Relaxed structures: Os on BP(001)

The contact is strained to fit the semiconductor's face, in one or more orientations, and the learned potential PET-MAD chose the terminations. DFT then relaxed each cell, with the semiconductor's middle held.

A periodic cell with two interfaces (B54Os80P60), relaxed in r2SCAN:
194
Lattice="3.2046 6.4092 0 -6.4092 6.4092 0 1.4969 0.42 39.6771" pbc="T T T"
B 0 0 0
B -3.205 3.205 0
B 0 3.205 0
B -3.205 6.409 0
B 0 6.409 0
B -3.205 9.614 0
P 0 1.602 1.133
P -3.205 4.807 1.133
P 0 4.807 1.133
P -3.205 8.011 1.133
P 0 8.011 1.133
P -3.205 11.216 1.133
B -1.602 4.807 2.266
B 1.602 4.807 2.266
B -4.807 8.011 2.266
B -1.602 8.011 2.266
B 1.602 8.011 2.266
B -1.602 11.216 2.266
P -1.602 3.205 3.399
P 1.602 3.205 3.399
P -4.807 6.409 3.399
P -1.602 6.409 3.399
P 1.602 6.409 3.399
P -1.602 9.614 3.399
B -0.004 3.205 4.534
B -3.209 6.409 4.534
B 0.001 6.41 4.529
B 3.209 6.41 4.534
B -3.204 9.615 4.529
B 0.004 9.615 4.534
P 0 1.603 5.672
P -3.204 4.807 5.672
P 0.005 4.811 5.664
P -3.2 8.015 5.663
P -0.004 8.01 5.664
P -3.209 11.215 5.665
B -1.588 4.829 6.796
B 1.602 4.808 6.805
B -4.792 8.033 6.796
B -1.602 8.013 6.804
B 1.589 7.993 6.798
B -1.615 11.198 6.798
P -1.601 3.208 7.878
P -4.805 6.413 7.878
P 1.618 3.23 7.966
P -1.587 6.434 7.966
P 1.586 6.385 7.966
P -1.619 9.59 7.966
B -0.018 3.196 9.018
B -3.223 6.401 9.018
B 3.226 6.427 9.004
B 0.022 9.631 9.005
B -0.004 6.414 9.191
B -3.208 9.619 9.191
P 0.004 1.601 10.118
P -3.2 4.806 10.118
P 0.187 8.122 10.244
P -3.017 11.327 10.244
P -0.197 4.704 10.272
P -3.402 7.909 10.272
Os -1.882 4.512 11.996
Os -5.087 7.716 11.996
Os 1.841 8.231 11.98
Os -1.363 11.436 11.98
Os 0.653 3.855 12.3
Os 2.545 5.712 12.306
Os -0.023 6.385 12.307
Os -2.552 7.06 12.3
Os -0.659 8.917 12.306
Os -3.228 9.59 12.307
Os 0.863 9.408 14.309
Os -2.341 12.613 14.309
Os 0.194 2.329 14.379
Os 2.12 4.256 14.397
Os -0.449 4.891 14.396
Os -3.01 5.534 14.379
Os 1.493 6.854 14.38
Os -1.085 7.461 14.397
Os -3.653 8.096 14.396
Os -1.712 10.059 14.38
Os -1.937 4.47 16.547
Os 0.004 6.394 16.543
Os -5.142 7.674 16.547
Os -3.201 9.598 16.543
Os 0.628 3.822 16.556
Os 2.568 5.767 16.564
Os -2.577 7.027 16.556
Os 1.92 8.325 16.552
Os -0.636 8.971 16.564
Os -1.284 11.529 16.552
Os 2.122 4.262 18.729
Os 1.483 6.827 18.749
Os -1.082 7.467 18.729
Os 0.84 9.391 18.742
Os -1.722 10.032 18.749
Os -2.365 12.595 18.742
Os 0.198 2.34 18.757
Os -0.443 4.903 18.752
Os -3.006 5.544 18.757
Os -3.648 8.107 18.752
Os 1.274 1.263 20.921
Os 0.631 3.823 20.928
Os -1.93 4.468 20.921
Os 2.556 5.748 20.948
Os -0.01 6.389 20.926
Os -2.573 7.028 20.928
Os 1.918 8.312 20.917
Os -0.649 8.953 20.948
Os -3.215 9.594 20.926
Os -1.287 11.517 20.917
Os 0.21 2.34 23.129
Os 2.114 4.253 23.109
Os -0.44 4.892 23.138
Os -2.995 5.545 23.129
Os 1.479 6.831 23.128
Os -1.091 7.457 23.109
Os -3.645 8.097 23.138
Os 0.854 9.395 23.109
Os -1.725 10.035 23.128
Os -2.35 12.599 23.109
Os 0.622 3.817 25.309
Os 2.55 5.747 25.278
Os -0.022 6.384 25.286
Os -2.582 7.021 25.309
Os 1.939 8.315 25.283
Os -0.654 8.951 25.278
Os -3.227 9.589 25.286
Os -1.266 11.52 25.283
Os 1.293 1.285 25.357
Os -1.911 4.49 25.357
Os 2.149 4.282 27.38
Os 1.476 6.808 27.362
Os -1.055 7.486 27.379
Os 0.803 9.382 27.369
Os -1.729 10.012 27.362
Os -2.402 12.586 27.369
Os 0.108 2.275 27.69
Os -0.39 4.941 27.678
Os -3.097 5.479 27.69
Os -3.595 8.146 27.678
P -0.209 6.634 29.404
P 3.207 7.018 29.427
P -3.414 9.838 29.404
P 0.003 10.222 29.427
P -0.108 3.63 29.561
P -3.312 6.835 29.561
B 1.502 6.825 30.482
B -1.703 10.03 30.482
B -1.693 3.649 30.671
B 1.487 3.604 30.66
B -1.717 6.809 30.66
B -4.898 6.853 30.671
P 1.521 5.242 31.71
P -1.683 8.447 31.71
P 1.471 8.416 31.709
P -1.734 11.621 31.709
P 1.498 2.024 31.8
P -1.706 5.229 31.8
B -0.126 2.01 32.879
B -3.33 5.214 32.878
B -0.085 5.241 32.88
B 3.099 5.227 32.871
B -3.289 8.445 32.88
B -0.105 8.432 32.871
P -0.106 3.625 34.005
P -3.311 6.829 34.005
P -0.102 6.834 34.013
P 3.097 6.825 34.012
P -3.307 10.038 34.013
P -0.108 10.03 34.012
B -1.708 3.629 35.143
B 1.497 3.62 35.143
B -4.912 6.833 35.143
B -1.708 6.825 35.143
B 1.497 6.83 35.148
B -1.707 10.034 35.148
P 1.497 2.022 36.278
P -1.708 5.227 36.278
P 1.497 5.227 36.278
P -1.708 8.431 36.278
P 1.497 8.431 36.278
P -1.708 11.636 36.278
B -0.105 2.022 37.411
B -3.31 5.227 37.411
B -0.105 5.227 37.411
B 3.099 5.227 37.411
B -3.31 8.431 37.411
B -0.105 8.431 37.411
P -0.105 3.625 38.544
P -3.31 6.829 38.544
P -0.105 6.829 38.544
P 3.099 6.829 38.544
P -3.31 10.034 38.544
P -0.105 10.034 38.544

A periodic cell with two interfaces (B60Os60P66), relaxed in r2SCAN:
186
Lattice="3.2046 6.4092 0 -6.4092 6.4092 0 -0.5199 -0.1742 38.5531" pbc="T T T"
B 0 0 0
B -3.205 3.205 0
B 0 3.205 0
B -3.205 6.409 0
B 0 6.409 0
B -3.205 9.614 0
P 0 1.602 1.133
P -3.205 4.807 1.133
P 0 4.807 1.133
P -3.205 8.011 1.133
P 0 8.011 1.133
P -3.205 11.216 1.133
B -1.602 1.602 2.266
B -4.807 4.807 2.266
B -1.602 4.807 2.266
B 1.602 4.807 2.266
B -4.807 8.011 2.266
B -1.602 8.011 2.266
P -1.602 3.205 3.399
P -4.807 6.409 3.399
P -1.602 6.409 3.399
P 1.602 6.409 3.399
P -4.807 9.614 3.399
P -1.602 9.614 3.399
B -3.204 3.205 4.533
B 0 3.205 4.533
B -6.407 6.406 4.535
B -3.208 6.409 4.536
B 0.001 6.411 4.536
B -3.205 9.611 4.533
P -0.003 1.603 5.666
P -3.207 4.804 5.666
P 0.006 4.807 5.668
P -3.211 8.012 5.675
P 0.004 8.016 5.673
P -3.202 11.209 5.668
B -1.591 1.6 6.808
B -4.809 4.807 6.806
B -1.603 4.801 6.787
B 1.614 4.802 6.805
B -4.825 8.019 6.812
B -1.603 8.015 6.801
P -1.587 3.208 7.935
P -4.829 6.413 7.938
P -1.595 6.402 7.911
P 1.62 6.393 7.941
P -1.61 9.617 7.949
P -4.811 9.623 7.963
B -3.187 3.185 9.04
B -3.21 6.441 9.011
B 0.011 6.364 9.036
B -0.004 3.24 9.109
B -6.414 6.397 9.125
B -3.216 9.621 9.115
P -3.202 4.845 10.086
P 0.032 7.929 10.139
P 0.009 1.635 10.22
P -3.184 8.003 10.215
P -0.015 4.84 10.305
P -3.247 11.192 10.333
B -1.604 1.606 11.303
B -4.731 4.776 11.275
B -1.697 4.903 11.297
B -4.8 7.975 11.331
B -1.53 7.962 11.294
B 1.535 4.956 11.534
P -2.021 3.256 12.239
P -1.07 9.574 12.242
P -4.772 6.33 12.373
P -1.752 6.444 12.607
P 1.787 6.548 12.662
P -4.528 9.073 12.98
Os 1.071 4.626 14.037
Os -6.088 6.011 14.204
Os -3.469 7.1 14.15
Os -0.922 8.527 14.287
Os -1.624 3.341 14.432
Os -1.188 5.934 14.924
Os 0.704 2.116 14.955
Os -3.868 4.631 15.018
Os 1.254 7.18 14.971
Os -3.18 9.781 14.97
Os -0.226 4.042 16.521
Os 2.251 5.275 16.536
Os -4.801 6.578 16.532
Os -2.205 7.843 16.545
Os -2.924 2.685 16.564
Os -0.649 1.435 17.269
Os -2.541 5.28 17.254
Os 0.024 6.557 17.3
Os -4.44 9.12 17.267
Os -1.921 10.418 17.29
Os -1.565 3.371 18.852
Os 0.99 4.639 18.868
Os -6.064 5.936 18.86
Os -3.494 7.203 18.862
Os -0.956 8.485 18.887
Os 0.669 2.08 19.628
Os -3.816 4.646 19.624
Os -1.263 5.923 19.64
Os 1.309 7.213 19.629
Os -3.181 9.772 19.639
Os -2.854 2.723 21.197
Os -0.304 4.004 21.195
Os 2.276 5.288 21.193
Os -4.779 6.569 21.201
Os -2.223 7.847 21.206
Os -0.616 1.442 21.947
Os -2.551 5.282 21.969
Os 0.029 6.571 21.953
Os -4.471 9.124 21.955
Os -1.881 10.418 21.963
Os -1.568 3.374 23.548
Os 0.989 4.645 23.528
Os -6.084 5.912 23.539
Os -3.485 7.211 23.566
Os -0.949 8.489 23.558
Os 0.667 2.062 24.3
Os -3.832 4.646 24.346
Os -1.273 5.936 24.285
Os 1.29 7.218 24.316
Os -3.156 9.766 24.283
Os -0.255 4.013 25.781
Os 2.253 5.28 25.788
Os -2.88 2.708 25.87
Os -4.797 6.577 25.89
Os -2.207 7.847 25.919
Os -0.638 1.458 26.546
Os -4.52 9.129 26.517
Os -2.416 5.181 26.618
Os 0.09 6.555 26.564
Os -1.996 10.498 26.63
P -2.171 3.223 28.137
P -5.261 6.017 28.173
P -2.112 6.594 28.415
P -2.14 9.109 28.447
P 1.113 3.465 28.508
P 1.092 5.78 28.465
B -0.573 3.093 29.403
B 2.758 6.185 29.397
B -3.765 6.282 29.463
B -0.509 6.257 29.539
B -0.469 9.386 29.455
B -3.719 9.427 29.584
P -0.518 1.431 30.518
P -3.715 4.63 30.569
P -0.586 4.641 30.64
P -0.449 7.842 30.643
P -3.786 7.828 30.66
P -3.649 11.049 30.655
B 1.085 4.639 31.731
B -2.116 7.835 31.737
B 1.128 7.829 31.748
B -2.151 4.627 31.767
B -5.369 7.847 31.753
B -2.08 11.055 31.77
P -2.114 3.021 32.887
P 1.071 3.04 32.878
P -5.33 6.247 32.892
P -2.128 6.239 32.885
P 1.096 6.232 32.881
P -2.109 9.436 32.882
B -0.52 3.038 34.024
B -3.726 6.245 34.024
B -0.517 6.235 34.014
B 2.687 6.227 34.025
B -3.724 9.44 34.011
B -0.514 9.431 34.022
P -0.52 1.428 35.154
P -3.725 4.633 35.154
P -0.52 4.633 35.154
P -3.725 7.837 35.154
P -0.52 7.837 35.154
P -3.725 11.042 35.154
B -2.122 4.633 36.287
B 1.082 4.633 36.287
B -5.327 7.837 36.287
B -2.122 7.837 36.287
B 1.082 7.837 36.287
B -2.122 11.042 36.287
P -2.122 3.03 37.42
P 1.082 3.03 37.42
P -5.327 6.235 37.42
P -2.122 6.235 37.42
P 1.082 6.235 37.42
P -2.122 9.44 37.42
